Relaxed structures: Fm-3m NbC(100) on Fm-3m NaI(100)

2 cells of NbC(100) on 1 of NaI(100), with [010] along [011]; the film is strained by +0.8% and +0.8% in the plane and +0.0% along its normal. The learned potential PET-MAD placed the film on the substrate, for up to three pairs of terminations. DFT then relaxed up to 6 Å on each side of the interface, with the rest of the substrate held and the rest of the film rigid, and the same atoms of each slab alone.

The interface (12 C, 6 I, 6 Na and 12 Nb atoms), relaxed in r2SCAN+rVV10:
36
Lattice="4.512 0 0 0 4.512 0 0 0 44.8" pbc="T T F"
I 0.006 4.511 7.159
Na 2.263 2.256 7.332
Na 0.012 0.005 10.369
I 2.259 2.257 10.435
I 0 0 13.592
Na 2.256 2.256 13.592
Na 0 0 16.782
I 2.256 2.256 16.782
I 4.499 0.007 19.958
Na 2.242 2.263 19.989
Na 4.492 0.01 23.098
I 2.232 2.268 23.209
C 2.199 0.031 26.41
C 4.456 2.287 26.41
Nb 2.2 2.287 26.539
Nb 4.455 0.032 26.603
Nb 2.199 0.031 28.699
C 4.455 0.031 28.654
C 2.199 2.287 28.651
Nb 4.456 2.287 28.699
C 2.199 0.029 30.923
Nb 4.455 0.031 30.875
Nb 2.199 2.288 30.868
C 4.455 2.289 30.923
Nb 2.199 0.031 33.154
C 4.455 0.031 33.154
C 2.199 2.287 33.154
Nb 4.455 2.287 33.154
Nb 4.454 0.032 35.345
Nb 2.198 2.287 35.345
C 2.197 0.031 35.404
C 4.454 2.287 35.404
Nb 2.198 0.033 37.461
Nb 4.454 2.289 37.461
C 4.455 0.031 37.671
C 2.199 2.287 37.671

The strained slab of Fm-3m NbC(100) alone (12 C and 12 Nb atoms), relaxed in r2SCAN+rVV10:
24
Lattice="4.512 0 0 0 4.512 0 0 0 25.6" pbc="T T F"
C 2.194 0.036 7.176
C 4.45 2.292 7.176
Nb 4.45 0.037 7.349
Nb 2.194 2.293 7.349
C 4.45 0.036 9.418
C 2.194 2.292 9.418
Nb 2.194 0.036 9.475
Nb 4.45 2.292 9.475
Nb 4.451 0.036 11.643
Nb 2.195 2.292 11.643
C 2.194 0.036 11.695
C 4.45 2.292 11.695
Nb 2.195 0.036 13.924
C 4.451 0.036 13.924
C 2.195 2.292 13.924
Nb 4.451 2.292 13.924
Nb 4.45 0.037 16.116
Nb 2.194 2.292 16.116
C 2.193 0.036 16.174
C 4.449 2.292 16.174
Nb 2.193 0.038 18.232
Nb 4.449 2.294 18.232
C 4.451 0.036 18.442
C 2.195 2.292 18.442
